Relaxed structures: Pm-3m TlBr(110) on F-43m CdS(110)

1 cell of TlBr(110) on 1 of CdS(110), with [001] along [1-10]; the film is strained by +4.9% and +4.9% in the plane and −4.0% along its normal. The learned potential PET-MAD placed the film on the substrate, for up to three pairs of terminations. DFT then relaxed up to 6 Å on each side of the interface, with the rest of the substrate held and the rest of the film rigid, and the same atoms of each slab alone.

The interface (7 Br, 11 Cd, 11 S and 7 Tl atoms), relaxed in r2SCAN+rVV10:
36
Lattice="4.1451 0 0 0 5.862 0 0 0 53.76" pbc="T T F"
S 2.08 1.59 6.863
Cd 0.007 0.443 7.512
Cd 2.078 2.965 8.96
S 0.005 4.418 9.129
S 2.076 1.511 11.101
Cd 0.003 0.048 11.195
Cd 2.072 2.931 13.205
S 0 4.396 13.205
Cd 0 0 15.278
S 2.072 1.466 15.278
Cd 2.072 2.931 17.35
S 0 4.396 17.35
Cd 0 0 19.423
S 2.072 1.466 19.423
Cd 2.072 2.931 21.495
S 0 4.396 21.495
Cd 4.137 0.001 23.567
S 2.064 1.465 23.564
Cd 2.056 2.929 25.642
S 4.129 4.393 25.645
Cd 4.124 0.118 27.595
S 2.051 1.52 27.721
Br 4.095 4.919 30.173
Tl 2.026 2.373 30.497
Tl 1.919 5.157 33.1
Br 4.087 2.022 33.183
Tl 2.007 2.111 35.749
Br 4.08 5.043 35.749
Br 4.08 2.111 38.433
Tl 2.007 5.043 38.433
Tl 2.007 2.111 41.117
Br 4.08 5.043 41.117
Br 4.077 2.174 43.988
Tl 1.99 4.977 43.969
Tl 2.019 1.916 46.644
Br 4.073 5.266 46.673

The strained slab of Pm-3m TlBr(110) alone (7 Br and 7 Tl atoms), relaxed in r2SCAN+rVV10:
14
Lattice="4.1451 0 0 0 5.862 0 0 0 30.24" pbc="T T F"
Tl 1.998 1.888 7.147
Br 4.079 5.273 7.11
Br 4.077 2.211 9.718
Tl 2.024 4.964 9.717
Tl 2.01 2.126 12.437
Br 4.082 5.057 12.437
Br 4.082 2.126 15.121
Tl 2.01 5.057 15.121
Tl 2.01 2.126 17.804
Br 4.082 5.057 17.804
Br 4.08 2.189 20.676
Tl 1.993 4.991 20.657
Tl 2.022 1.931 23.332
Br 4.076 5.28 23.36
